Relaxed structures from a DFT study of interstitial H at the (011) twin boundary in MnP-type NiSi

They can include metastable forms and reference structures, such as a clean host or a free molecule. Learned potentials proposed many of the starting structures, and made any amorphous part.

A bicrystal and its third vector (HNi80Si80), relaxed in r2SCAN:
161
Lattice="5.111 6.4961 -0.0015 -5.111 6.4961 0.0024 -0.0111 0.0019 28.7822" pbc="T T T"
Ni 1.277 2.071 0.002
Ni -1.278 2.719 0.002
Ni -1.278 5.319 0.001
Ni 3.833 5.32 0.001
Ni -3.834 5.967 0.002
Ni 1.278 5.968 0.001
Ni 1.278 8.567 0.001
Ni -1.278 9.215 0.004
Si -0.401 0.748 0.952
Si 0.4 3.997 0.95
Si -0.401 7.244 0.953
Si 0.401 10.493 0.95
Si -2.846 5.526 1.961
Si 2.265 5.525 1.96
Si -2.265 8.773 1.963
Si 2.845 8.774 1.96
Ni -1.219 4.198 2.687
Ni -3.893 7.446 2.687
Ni 1.218 7.445 2.684
Ni -1.219 10.694 2.687
Ni 1.315 3.649 3.069
Ni -1.316 6.897 3.072
Ni 3.795 6.897 3.07
Ni 1.315 10.145 3.069
Si -0.347 2.33 3.843
Si 0.347 5.578 3.842
Si -0.347 8.826 3.844
Si 0.347 12.074 3.842
Si -2.189 3.982 4.79
Si 2.922 3.982 4.788
Si -2.923 7.23 4.791
Si 2.188 7.23 4.788
Ni 1.241 2.683 5.584
Ni -1.241 5.931 5.587
Ni 3.869 5.931 5.586
Ni 1.24 9.179 5.586
Ni -1.317 2.098 5.927
Ni -3.795 5.346 5.928
Ni 1.316 5.346 5.926
Ni -1.317 8.595 5.928
Si 0.363 0.798 6.701
Si -0.362 4.045 6.704
Si 0.363 7.294 6.701
Si -0.363 10.542 6.706
Si -2.194 5.684 7.668
Si 2.915 5.685 7.667
Si -2.917 8.934 7.668
Si 2.193 8.933 7.666
Ni 1.238 4.385 8.442
Ni -1.238 7.631 8.439
Ni 3.871 7.632 8.437
Ni 1.239 10.879 8.441
Ni -1.316 3.8 8.786
Ni -3.796 7.049 8.785
Ni 1.314 7.05 8.786
Ni -1.316 10.297 8.789
Si 0.364 2.5 9.575
Si -0.365 5.749 9.583
Si 0.364 8.997 9.581
Si -0.366 12.246 9.577
Si -2.903 4.152 10.528
Si 2.201 4.152 10.53
Si -2.205 7.401 10.525
Si 2.905 7.402 10.526
Ni -1.238 2.838 11.304
Ni -3.871 6.084 11.298
Ni 1.241 6.083 11.306
Ni -1.243 9.335 11.307
Ni 1.334 2.276 11.671
Ni -1.333 5.532 11.684
Ni 3.775 5.53 11.672
Ni 1.338 8.778 11.681
Si -0.299 0.958 12.41
Si 0.294 4.2 12.427
Si -0.302 7.458 12.403
Si 0.297 10.704 12.406
Si -2.959 5.744 13.412
Si 2.167 5.727 13.42
Si -2.171 9.001 13.424
Si 2.96 9 13.418
Ni 1.288 7.662 14.327
Ni -1.245 10.912 14.34
Ni 1.28 3.795 14.406
Ni -1.287 4.422 14.383
Ni -1.292 7.019 14.368
Ni 3.83 7.027 14.382
Ni -3.842 7.681 14.355
Ni 1.28 10.281 14.38
Si -0.407 2.499 15.339
Si 0.379 5.775 15.319
Si -0.366 8.937 15.29
Si 0.412 12.272 15.321
H -1.216 10.607 16.224
Si -2.294 7.472 16.328
Si 2.816 7.473 16.332
Si -2.868 4.223 16.356
Si 2.07 4.257 16.436
Ni 1.198 2.29 17.111
Ni 3.847 5.539 17.083
Ni -1.243 5.563 17.082
Ni 1.198 8.8 17.1
Ni -1.325 9.365 17.436
Ni -1.338 2.845 17.46
Ni -3.824 6.099 17.459
Ni 1.281 6.122 17.478
Si -0.379 0.916 18.249
Si -0.387 7.432 18.25
Si 0.293 4.18 18.281
Si 0.359 10.668 18.277
Si -2.215 5.76 19.19
Si 2.891 5.766 19.205
Si -2.937 9.012 19.202
Si 2.172 9.006 19.202
Ni -1.267 3.812 20.004
Ni -3.892 7.061 19.99
Ni 1.211 7.063 19.992
Ni -1.26 10.315 19.983
Ni 1.293 4.393 20.35
Ni -1.343 7.642 20.34
Ni 3.771 7.642 20.338
Ni 1.3 10.889 20.357
Si 0.338 2.444 21.117
Si -0.386 5.699 21.121
Si 0.332 8.943 21.117
Si -0.38 12.195 21.119
Si -2.211 4.052 22.091
Si 2.901 4.051 22.076
Si -2.942 7.298 22.079
Si 2.169 7.299 22.076
Ni -1.262 2.101 22.859
Ni -3.895 5.352 22.861
Ni 1.218 5.351 22.855
Ni -1.262 8.597 22.861
Ni 1.294 2.688 23.195
Ni -1.337 5.937 23.202
Ni 3.774 5.935 23.196
Ni 1.291 9.184 23.196
Si 0.345 0.739 23.994
Si -0.388 3.986 23.997
Si 0.346 7.234 23.995
Si -0.391 10.482 23.997
Si -2.925 5.583 24.945
Si 2.187 5.582 24.94
Si -2.232 8.83 24.944
Si 2.879 8.83 24.941
Ni 1.218 3.653 25.714
Ni -1.262 6.902 25.716
Ni 3.848 6.902 25.713
Ni 1.217 10.149 25.713
Ni -1.359 4.201 26.1
Ni -3.796 7.45 26.101
Ni 1.315 7.449 26.098
Ni -1.36 10.698 26.1
Si -0.312 2.282 26.826
Si 0.267 5.53 26.824
Si -0.312 8.778 26.827
Si 0.266 12.026 26.824
Si -2.979 4 27.834
Si 2.133 4 27.833
Si -2.177 7.249 27.835
Si 2.934 7.248 27.833

A bicrystal and its third vector (HNi40Si40), relaxed in r2SCAN:
81
Lattice="5.111 0 -0.0041 0 6.4961 0.0038 -0.0231 0.0167 28.8344" pbc="T T T"
Ni 1.279 2.079 0.008
Ni 3.834 2.724 0.009
Ni 3.835 5.327 0.006
Ni 1.279 5.973 0.008
Si 4.711 0.754 0.958
Si 0.401 4.003 0.957
Si 2.848 2.282 1.969
Si 2.266 5.53 1.968
Ni 1.219 0.954 2.694
Ni 3.893 4.203 2.696
Ni 3.797 0.405 3.078
Ni 1.316 3.653 3.076
Si 4.765 2.334 3.849
Si 0.349 5.582 3.85
Si 2.189 0.734 4.797
Si 2.922 3.983 4.798
Ni 1.241 2.684 5.594
Ni 3.871 5.932 5.595
Ni 3.795 2.098 5.933
Ni 1.317 5.346 5.934
Si 0.365 0.798 6.709
Si 4.749 4.045 6.712
Si 2.195 2.439 7.674
Si 2.915 5.685 7.675
Ni 3.873 1.135 8.442
Ni 1.238 4.385 8.451
Ni 1.316 0.555 8.794
Ni 3.794 3.802 8.796
Si 0.36 2.5 9.584
Si 4.749 5.75 9.584
Si 2.912 0.902 10.533
Si 2.201 4.147 10.54
Ni 3.871 2.84 11.319
Ni 1.242 6.082 11.313
Ni 1.335 2.268 11.673
Ni 3.781 5.524 11.677
Si 4.8 0.959 12.413
Si 0.308 4.2 12.432
Si 2.94 2.518 13.431
Si 2.166 5.738 13.422
Ni 1.277 1.186 14.318
Ni 3.864 4.426 14.323
Ni 3.817 0.539 14.396
Ni 1.284 3.82 14.433
Si 4.736 2.465 15.315
Si 0.39 5.814 15.333
Si 2.782 1.007 16.34
H 3.872 4.142 16.304
Si 2.046 4.285 16.476
Ni 3.821 5.584 17.127
Ni 1.176 2.321 17.176
Ni 3.764 2.892 17.465
Ni 1.251 6.152 17.512
Si 4.693 0.961 18.3
Si 0.309 4.211 18.36
Si 2.157 2.549 19.259
Si 2.864 5.801 19.251
Ni 1.189 0.604 20.042
Ni 3.825 3.856 20.044
Ni 3.745 1.18 20.395
Ni 1.277 4.426 20.425
Si 0.308 2.479 21.176
Si 4.708 5.738 21.179
Si 2.145 0.836 22.132
Si 2.884 4.086 22.143
Ni 3.827 2.132 22.92
Ni 1.196 5.386 22.917
Ni 1.27 2.723 23.251
Ni 3.752 5.97 23.258
Si 0.325 0.773 24.052
Si 4.7 4.02 24.053
Si 2.856 2.372 25.001
Si 2.163 5.621 25.001
Ni 3.826 0.444 25.771
Ni 1.195 3.691 25.771
Ni 1.292 0.992 26.156
Ni 3.729 4.241 26.155
Si 4.776 2.32 26.883
Si 0.245 5.568 26.883
Si 2.911 0.79 27.892
Si 2.11 4.036 27.892
